Relaxed structures: Pnma HfSi(210) on Fm-3m Al(100)

2 cells of HfSi(210) on 13 of Al(100), with [001] along [015]; the film is strained by −0.3% and −2.8% in the plane and +0.9% along its normal. The learned potential PET-MAD placed the film on the substrate, for up to three pairs of terminations. DFT then relaxed up to 6 Å on each side of the interface, with the rest of the substrate held and the rest of the film rigid, and the same atoms of each slab alone.

The interface (78 Al, 40 Hf and 40 Si atoms), relaxed in r2SCAN+rVV10:
158
Lattice="-8.4381 -5.6254 0 5.6254 -8.4381 0 0 0 38.4" pbc="T T F"
Al -1.409 -12.661 7.576
Al -4.221 -9.848 7.576
Al -1.409 -9.848 7.576
Al 1.404 -9.848 7.576
Al -7.034 -7.035 7.576
Al -4.221 -7.035 7.576
Al -1.409 -7.035 7.576
Al 1.404 -7.035 7.576
Al 4.217 -7.035 7.576
Al -4.221 -4.223 7.576
Al -1.409 -4.223 7.576
Al 1.404 -4.223 7.576
Al -1.409 -1.41 7.576
Al -2.815 -11.252 9.606
Al -0.003 -11.252 9.606
Al -5.628 -8.44 9.606
Al -2.815 -8.44 9.606
Al -0.003 -8.44 9.606
Al 2.81 -8.44 9.606
Al -5.628 -5.627 9.606
Al -2.815 -5.627 9.606
Al -0.002 -5.627 9.606
Al 2.81 -5.627 9.606
Al -2.815 -2.814 9.606
Al -0.002 -2.814 9.606
Al -0.003 -0.002 9.606
Al -1.407 -12.657 11.62
Al -4.219 -9.845 11.62
Al -1.407 -9.845 11.62
Al 1.406 -9.845 11.62
Al -7.032 -7.032 11.62
Al -4.219 -7.032 11.62
Al -1.407 -7.032 11.62
Al 1.406 -7.032 11.62
Al 4.219 -7.032 11.62
Al -4.219 -4.219 11.62
Al -1.407 -4.219 11.62
Al 1.406 -4.219 11.62
Al -1.407 -1.407 11.62
Al -2.811 -14.06 13.592
Al -2.813 -11.25 13.605
Al -0.02 -11.246 13.609
Al -5.617 -8.431 13.585
Al -2.802 -8.446 13.594
Al -0.001 -8.438 13.612
Al 2.804 -8.436 13.608
Al -5.628 -5.621 13.618
Al -2.805 -5.63 13.598
Al -0.001 -5.617 13.597
Al 2.803 -5.614 13.612
Al -2.831 -2.809 13.589
Al -0.021 -2.795 13.58
Al -1.417 -12.675 15.582
Al -4.206 -9.807 15.59
Al 1.402 -9.832 15.609
Al -7.051 -7.064 15.609
Al -1.387 -7.053 15.586
Al -4.219 -7.048 15.576
Al 4.197 -7.008 15.586
Al -4.224 -4.205 15.588
Al -1.383 -4.221 15.613
Al 1.367 -4.181 15.553
Al -1.469 -1.38 15.579
Al -1.386 -9.89 15.713
Al 1.407 -7.024 15.659
Al -2.82 -5.587 17.421
Al 2.73 -5.473 17.424
Al -0.062 -0.043 17.422
Al 0.148 -8.487 17.638
Al -2.796 -8.441 17.6
Al -5.629 -5.737 17.59
Al -0.023 -2.875 17.6
Al -2.798 -2.644 17.588
Al -0.021 -11.498 17.703
Al -2.869 -11.295 17.663
Al -5.531 -8.438 17.707
Al -0.073 -5.687 17.784
Al 2.899 -8.342 18.01
Si -7.341 -6.879 19.534
Si -3.157 -4.114 19.614
Si -1.278 -8.922 19.668
Si 2.956 -6.183 19.724
Hf 1.413 -3.985 19.85
Hf 1.115 -10.227 19.912
Hf -2.817 -6.755 19.949
Hf -3.144 -13.083 19.977
Hf -3.78 -9.836 20.257
Hf -1.325 -2.115 20.302
Si -1.421 -11.166 20.395
Si -5.241 -7.599 20.44
Hf 0.443 -7.046 20.394
Hf -5.557 -4.924 20.392
Si -1.011 -4.793 20.451
Si 2.79 -8.362 20.604
Si 0.237 -11.217 22.228
Si -5.825 -9.183 22.206
Si -1.6 -6.347 22.247
Si 4.483 -8.419 22.277
Hf -7.263 -6.932 22.338
Hf -1.275 -9.02 22.385
Hf 2.94 -6.215 22.407
Hf -3.052 -4.102 22.375
Hf -2.259 -12.123 22.922
Hf -4.018 -7.212 22.922
Hf 0.208 -4.399 22.922
Si -3.678 -9.866 23.041
Hf 1.956 -9.341 22.957
Si 0.539 -7.058 23.085
Si -5.57 -5.03 23.08
Si -1.336 -2.229 23.059
Si -4.321 -11.459 24.783
Si -0.101 -8.646 24.783
Si -3.835 -5.061 24.778
Si 0.384 -2.248 24.778
Hf 0.253 -11.301 24.936
Hf -5.743 -9.202 24.936
Hf 4.472 -8.489 24.936
Hf -1.524 -6.389 24.936
Hf -2.503 -9.503 25.477
Hf 1.716 -6.691 25.477
Hf -6.354 -5.977 25.478
Hf -2.135 -3.165 25.478
Si -2.149 -12.158 25.63
Si 2.07 -9.345 25.63
Si -4.043 -7.305 25.635
Si 0.175 -4.492 25.635
Si -2.809 -13.73 27.3
Si 1.41 -10.917 27.3
Si -2.329 -7.315 27.299
Si 1.89 -4.503 27.299
Hf -4.221 -11.459 27.496
Hf -0.001 -8.646 27.496
Hf -3.883 -5.14 27.495
Hf 0.336 -2.327 27.495
Hf -0.998 -11.742 28.042
Hf 3.221 -8.929 28.042
Hf -4.863 -8.223 28.045
Hf -0.644 -5.41 28.045
Si -2.51 -9.532 28.162
Si 1.709 -6.72 28.162
Si -6.319 -5.979 28.162
Si -2.1 -3.166 28.162
Hf -2.76 -13.697 29.947
Hf 1.459 -10.884 29.947
Hf -2.377 -7.35 29.946
Hf 1.842 -4.538 29.946
Si -0.872 -9.588 30.062
Si -6.899 -7.51 30.061
Si 3.347 -6.775 30.062
Si -2.68 -4.698 30.061
Hf -3.389 -10.457 30.461
Hf 0.83 -7.645 30.461
Hf -5.128 -5.521 30.46
Hf -0.909 -2.709 30.46
Si -1.042 -11.836 30.876
Si 3.177 -9.024 30.876
Si -4.753 -8.216 30.873
Si -0.534 -5.404 30.873

The strained slab of Pnma HfSi(210) alone (40 Hf and 40 Si atoms), relaxed in r2SCAN+rVV10:
80
Lattice="-8.4381 -5.6254 0 5.6254 -8.4381 0 0 0 25.6" pbc="T T F"
Si -1.278 -8.847 7.127
Si -7.437 -6.859 7.126
Si 2.942 -6.034 7.127
Si -3.218 -4.046 7.126
Hf -3.164 -13.054 7.542
Hf 1.055 -10.241 7.542
Hf -2.828 -6.735 7.542
Hf 1.391 -3.923 7.541
Si -1.465 -11.112 7.912
Si 2.754 -8.299 7.912
Si -5.274 -7.557 7.911
Si -1.055 -4.745 7.911
Hf -3.797 -9.797 8.051
Hf 0.422 -6.984 8.051
Hf -5.591 -4.899 8.051
Hf -1.372 -2.086 8.051
Si 0.184 -11.184 9.826
Si -5.842 -9.107 9.825
Si 4.403 -8.371 9.826
Si -1.623 -6.294 9.825
Hf -1.315 -8.973 9.963
Hf -7.305 -6.873 9.961
Hf 2.904 -6.161 9.963
Hf -3.086 -4.061 9.961
Hf -2.309 -12.084 10.502
Hf 1.911 -9.272 10.502
Hf -4.052 -7.153 10.502
Hf 0.167 -4.34 10.502
Si -3.712 -9.807 10.697
Si 0.507 -6.994 10.697
Si -5.614 -4.98 10.699
Si -1.395 -2.168 10.699
Si -4.365 -11.405 12.376
Si -0.146 -8.592 12.376
Si -3.879 -5.006 12.37
Si 0.34 -2.193 12.37
Hf 0.208 -11.247 12.528
Hf -5.787 -9.148 12.529
Hf 4.427 -8.434 12.528
Hf -1.568 -6.335 12.529
Hf -2.547 -9.449 13.07
Hf 1.672 -6.636 13.07
Hf -6.399 -5.923 13.071
Hf -2.18 -3.11 13.071
Si -2.193 -12.104 13.223
Si 2.026 -9.291 13.223
Si -4.088 -7.25 13.228
Si 0.131 -4.437 13.228
Si -2.854 -13.675 14.893
Si 1.365 -10.862 14.893
Si -2.373 -7.261 14.891
Si 1.846 -4.448 14.891
Hf -4.265 -11.405 15.089
Hf -0.046 -8.592 15.089
Hf -3.928 -5.085 15.088
Hf 0.291 -2.273 15.088
Hf -1.043 -11.687 15.635
Hf 3.176 -8.875 15.635
Hf -4.907 -8.168 15.638
Hf -0.688 -5.355 15.638
Si -2.555 -9.478 15.755
Si 1.664 -6.665 15.755
Si -6.364 -5.924 15.755
Si -2.145 -3.111 15.755
Hf -2.804 -13.642 17.54
Hf 1.415 -10.829 17.54
Hf -2.422 -7.296 17.539
Hf 1.797 -4.483 17.539
Si -0.917 -9.533 17.654
Si -6.943 -7.456 17.654
Si 3.302 -6.72 17.654
Si -2.724 -4.643 17.654
Hf -3.434 -10.403 18.054
Hf 0.785 -7.59 18.054
Hf -5.173 -5.467 18.053
Hf -0.954 -2.654 18.053
Si -1.087 -11.782 18.469
Si 3.132 -8.969 18.469
Si -4.798 -8.162 18.466
Si -0.579 -5.349 18.466
